Relaxed point defects in CdZn4Te5 (P3m1)

Each is one defect in a periodic cell, named by the atoms that it adds and removes. Nearby atoms may have rearranged, and its site needn't be the most stable one. Unless it was free, the lattice is the bulk crystal's, which may come from another functional.

Tl in place of one Zn atom (Cd8Te40TlZn31, charge -1), relaxed in r2SCAN+rVV10:
80
Lattice="8.68 0 0 4.34 7.5171 0 0 0 35.9829" pbc="T T T"
Cd 4.244 0.028 0.064
Cd 8.626 0.258 0.171
Te 2.293 3.879 2.51
Te 6.351 3.749 2.654
Te 8.603 7.437 2.816
Te 8.591 0.525 2.907
Zn 6.099 6.264 3.421
Zn 11.056 6.347 3.402
Zn 4.226 2.473 3.503
Tl 8.685 4.322 4.526
Te 4.278 2.514 6.185
Te 10.912 6.059 6.21
Te 6.465 6.215 6.234
Te 8.558 2.087 6.629
Cd 8.772 7.49 7.245
Cd 6.5 3.717 7.449
Cd 10.714 3.559 7.475
Cd 4.321 7.1 7.732
Te 8.683 7.393 10.17
Te 2.171 3.635 10.303
Te 6.473 3.643 10.308
Te 4.35 7.349 10.486
Zn 4.318 2.335 11.142
Zn 8.651 2.397 11.115
Zn 6.57 6.113 11.184
Zn 10.783 6.12 11.168
Te 4.364 2.422 13.804
Te 8.705 2.441 13.793
Te 6.561 6.193 13.831
Te 10.856 6.196 13.823
Zn 4.377 7.46 14.64
Zn 2.206 3.697 14.659
Zn 6.546 3.692 14.658
Zn 8.718 7.463 14.706
Te 2.164 3.688 17.308
Te 6.505 3.689 17.305
Te 4.334 7.448 17.293
Te 8.676 7.451 17.342
Zn 4.325 2.435 18.18
Zn 8.662 2.424 18.17
Zn 6.486 6.185 18.173
Zn 10.841 6.183 18.177
Te 4.352 2.504 20.81
Te 8.693 2.502 20.804
Te 6.52 6.261 20.807
Te 10.864 6.26 20.809
Zn 0.022 0.012 21.683
Zn 4.362 0.01 21.683
Zn 2.193 3.768 21.684
Zn 6.535 3.769 21.682
Te 2.171 3.748 24.308
Te 6.507 3.747 24.305
Te 8.676 7.508 24.308
Te 13.014 7.513 24.306
Zn 4.33 2.486 25.193
Zn 8.669 2.491 25.189
Zn 6.492 6.242 25.176
Zn 10.837 6.242 25.182
Te 4.361 2.55 27.808
Te 8.702 2.563 27.8
Te 6.515 6.308 27.787
Te 10.87 6.306 27.794
Zn 4.362 0.045 28.662
Zn 8.707 0.07 28.68
Zn 2.206 3.821 28.706
Zn 6.546 3.823 28.7
Te 4.298 0.011 31.264
Te 8.653 0.072 31.284
Te 6.497 3.816 31.305
Te 10.842 3.811 31.311
Zn 4.319 2.503 32.131
Zn 8.647 2.548 32.226
Zn 6.447 6.313 32.204
Zn 10.817 6.323 32.169
Te 4.553 2.455 34.7
Te 8.888 2.686 34.79
Te 6.366 6.424 34.799
Te 10.848 6.527 34.752
Cd 2.552 4.006 35.751
Cd 6.665 3.902 35.894

Tl in place of one Zn atom (Cd8Te40TlZn31, atomic moments summing to 0.6 μB), relaxed in r2SCAN+rVV10:
80
Lattice="8.68 0 0 4.34 7.5171 0 0 0 35.9829" pbc="T T T"
Cd 4.391 0.047 0.037
Cd 10.823 3.764 0.154
Te 6.054 3.963 2.583
Te 4.295 6.999 2.571
Te 8.69 7.516 2.842
Te 10.359 3.458 2.871
Zn 3.988 2.58 3.598
Zn 10.757 5.897 3.597
Zn 6.567 6.284 3.756
Tl 7.453 1.776 4.117
Te 4.588 2.569 6.205
Te 10.991 6.436 6.212
Te 6.555 6.324 6.356
Te 9.048 2.724 6.481
Cd 4.429 0.086 7.44
Cd 8.798 0.215 7.546
Cd 6.773 3.82 7.541
Cd 2.634 4.022 7.537
Te 0.052 0.016 10.325
Te 4.399 0.03 10.252
Te 2.249 3.8 10.305
Te 6.558 3.782 10.32
Zn 8.728 2.52 11.146
Zn 4.379 2.508 11.182
Zn 6.57 6.281 11.161
Zn 10.882 6.283 11.185
Te 4.421 2.559 13.81
Te 8.769 2.577 13.784
Te 6.585 6.329 13.795
Te 10.919 6.334 13.811
Zn 0.084 0.084 14.663
Zn 4.419 0.07 14.687
Zn 2.264 3.835 14.673
Zn 6.604 3.83 14.661
Te 0.027 0.021 17.293
Te 4.364 0.017 17.312
Te 2.198 3.778 17.302
Te 6.538 3.777 17.293
Zn 4.357 2.514 18.172
Zn 8.694 2.513 18.17
Zn 6.519 6.268 18.171
Zn 10.866 6.272 18.17
Te 4.37 2.538 20.803
Te 8.707 2.537 20.8
Te 6.537 6.296 20.801
Te 10.879 6.297 20.801
Zn 0.038 0.042 21.675
Zn 4.378 0.041 21.675
Zn 2.207 3.8 21.671
Zn 6.548 3.803 21.675
Te 6.503 3.755 24.304
Te 10.84 3.751 24.3
Te 4.336 7.51 24.304
Te 8.672 7.511 24.304
Zn 4.322 2.49 25.161
Zn 8.66 2.486 25.17
Zn 6.493 6.246 25.178
Zn 10.834 6.245 25.162
Te 4.329 2.516 27.789
Te 8.662 2.515 27.799
Te 6.498 6.275 27.808
Te 10.845 6.268 27.789
Zn 4.349 0.02 28.651
Zn 8.673 0.021 28.674
Zn 6.502 3.777 28.674
Zn 10.845 3.773 28.656
Te 6.436 3.732 31.307
Te 10.779 3.724 31.284
Te 8.637 7.5 31.274
Te 12.947 7.488 31.305
Zn 6.453 6.242 32.113
Zn 4.246 2.464 32.168
Zn 8.597 2.465 32.166
Zn 10.765 6.207 32.166
Te 6.554 6.348 34.72
Te 4.241 2.518 34.792
Te 8.649 2.549 34.785
Te 10.802 6.196 34.792
Cd 8.666 0.015 35.807
Cd 6.449 3.836 35.803
